Relaxed point defects in SnGe4O9 (C2)

Each is one defect in a periodic cell, named by the atoms that it adds and removes. Nearby atoms may have rearranged, and its site needn't be the most stable one. Unless it was free, the lattice is the bulk crystal's, which may come from another functional.

One interstitial Cu atom (CuGe20O45Sn5, atomic moments summing to 0.6 μB), loosely relaxed in r2SCAN:
71
Lattice="0.254 -5.7523 -8.4345 0.254 5.7523 -8.4345 9.3578 0 -4.1571" pbc="T T T"
O 8.974 -2.041 -17.412
O 5.428 1.003 -17.408
Sn 7.878 -0.052 -16.738
O 6.765 -2.015 -16.283
O 2.977 1.032 -16.257
O 5.174 2.315 -15.227
O 8.513 -3.652 -15.104
O 9.281 -0.901 -14.796
O 1.668 -0.812 -14.753
Ge 3.161 0.161 -14.755
Cu 6.9 1.364 -14.816
O 4.577 -0.936 -14.708
O 8.625 2.325 -14.281
Ge 8.657 -2.325 -13.955
O 3.459 1.045 -13.277
O 7.08 -1.987 -13.218
Sn 6.07 -0.027 -12.767
O 2.3 -2.82 -12.71
Ge 2.205 2.277 -12.685
O 5.896 3.007 -12.676
Ge 9.579 2.286 -12.645
Ge 6.005 -3.48 -12.537
O 0.956 1.032 -12.091
O 8.368 0.963 -12.136
O 4.908 -2.035 -12.011
O 8.508 3.787 -11.965
Ge 3.298 -2.343 -11.337
Ge 6.888 3.464 -11.303
O 3.079 2.199 -11.027
O 6.869 -3.536 -10.9
O 2.831 -0.77 -10.62
Ge 1.347 0.208 -10.597
Ge 4.884 -5.539 -10.508
O 7.231 -0.746 -10.519
Ge 8.69 0.312 -10.534
O 6.348 4.943 -10.505
O 3.406 4.958 -10.502
O 6.858 2.147 -10.156
O 3.059 -3.542 -10.085
Ge 6.683 -2.241 -9.751
Ge 2.901 3.404 -9.777
O 5.024 -1.97 -9.133
O 1.473 1.044 -9.067
O 1.27 3.749 -9.143
O 8.906 0.984 -8.921
O 0.361 -2.817 -8.497
Ge 7.61 2.257 -8.451
Ge 3.945 -3.475 -8.441
Sn 4.069 -0.087 -8.44
O 3.86 2.888 -8.39
O 7.566 -2.695 -8.302
O 6.378 0.933 -7.971
O 2.936 -1.991 -7.726
Ge 1.289 -2.292 -7.099
Ge 4.946 3.38 -7.098
Ge 8.641 -2.145 -7.033
O 0.989 2.136 -6.775
O 0.818 -0.72 -6.383
O 5.166 -0.672 -6.321
O 8.122 -0.636 -6.259
Ge 6.617 0.46 -6.284
O 1.023 -3.49 -5.863
O 5.102 2.077 -5.912
Ge 4.635 -2.193 -5.573
Ge 0.943 3.403 -5.559
O 3.012 -1.953 -4.899
O 6.941 0.914 -4.604
Sn 1.941 -0.066 -4.248
Sn 9.204 -0.037 -4.188
O 0.899 -1.93 -3.571
O 4.436 1.034 -3.609

One interstitial Cu atom (CuGe20O45Sn5, charge +2, atomic moments summing to 1 μB), loosely relaxed in r2SCAN:
71
Lattice="0.254 -5.7523 -8.4345 0.254 5.7523 -8.4345 9.3578 0 -4.1571" pbc="T T T"
O 8.918 -1.924 -17.525
O 5.298 1.02 -17.479
Sn 0.626 -0.049 -16.8
Sn 7.964 -0.088 -16.745
O 2.84 0.945 -16.487
O 6.841 -1.976 -16.115
Ge 5.166 -2.249 -15.529
Ge 8.918 3.38 -15.518
O 8.866 -3.408 -15.168
O 4.718 2.08 -15.225
O 4.69 -0.689 -14.801
O 1.725 -0.591 -14.806
Ge 3.276 0.456 -14.832
O 9.1 -0.677 -14.669
O 9.072 2.096 -14.296
Ge 1.211 -2.111 -14.048
Ge 8.585 -2.199 -13.898
O 6.909 -2.008 -13.34
O 3.497 0.984 -13.151
Ge 5.814 -3.498 -12.759
Sn 5.869 -0.105 -12.681
Ge 2.204 2.219 -12.667
O 6.051 2.858 -12.745
O 2.088 -2.526 -12.579
O 9.414 -2.689 -12.438
O 0.938 0.943 -12.199
O 4.808 -1.958 -12.043
O 8.46 1.028 -11.925
O 8.611 3.735 -11.944
Ge 3.212 -2.079 -11.295
Ge 6.977 3.382 -11.326
O 6.527 -3.7 -10.985
O 2.866 2.141 -10.918
O 3.575 4.927 -10.655
Ge 5.13 -5.445 -10.629
O 6.491 4.943 -10.608
O 2.721 -0.574 -10.512
Ge 1.172 0.481 -10.503
O 7.271 -0.923 -10.445
Ge 8.675 0.2 -10.392
O 2.795 -3.469 -10.264
O 6.766 2.174 -10.079
Ge 6.567 -2.413 -9.75
Ge 2.978 3.481 -9.781
O 4.879 -2.051 -9.254
O 1.414 3.827 -9.024
O 8.902 1.081 -8.852
O 1.568 0.949 -8.84
Ge 3.765 -3.479 -8.595
O 4.102 2.972 -8.556
Sn 3.799 0.01 -8.512
Ge 7.56 2.332 -8.416
O 7.5 -2.885 -8.317
Ge 0.372 2.286 -8.32
O 2.783 -1.948 -7.925
O 6.416 1.043 -7.802
Ge 1.247 -2.221 -7.086
O 1.247 2.309 -6.695
O 5.222 -0.926 -6.404
O 8.154 -0.856 -6.321
Ge 6.659 0.132 -6.333
O 0.871 -0.719 -6.205
O 1.311 -3.575 -5.973
O 4.615 2.268 -5.9
Ge 4.711 -2.406 -5.594
O 3.141 -1.991 -4.813
O 6.827 1.016 -4.835
Sn 2.315 -0.269 -4.071
O 4.318 0.894 -3.775
O 0.893 -2.013 -3.672
Cu 0.89 1.535 -3.167
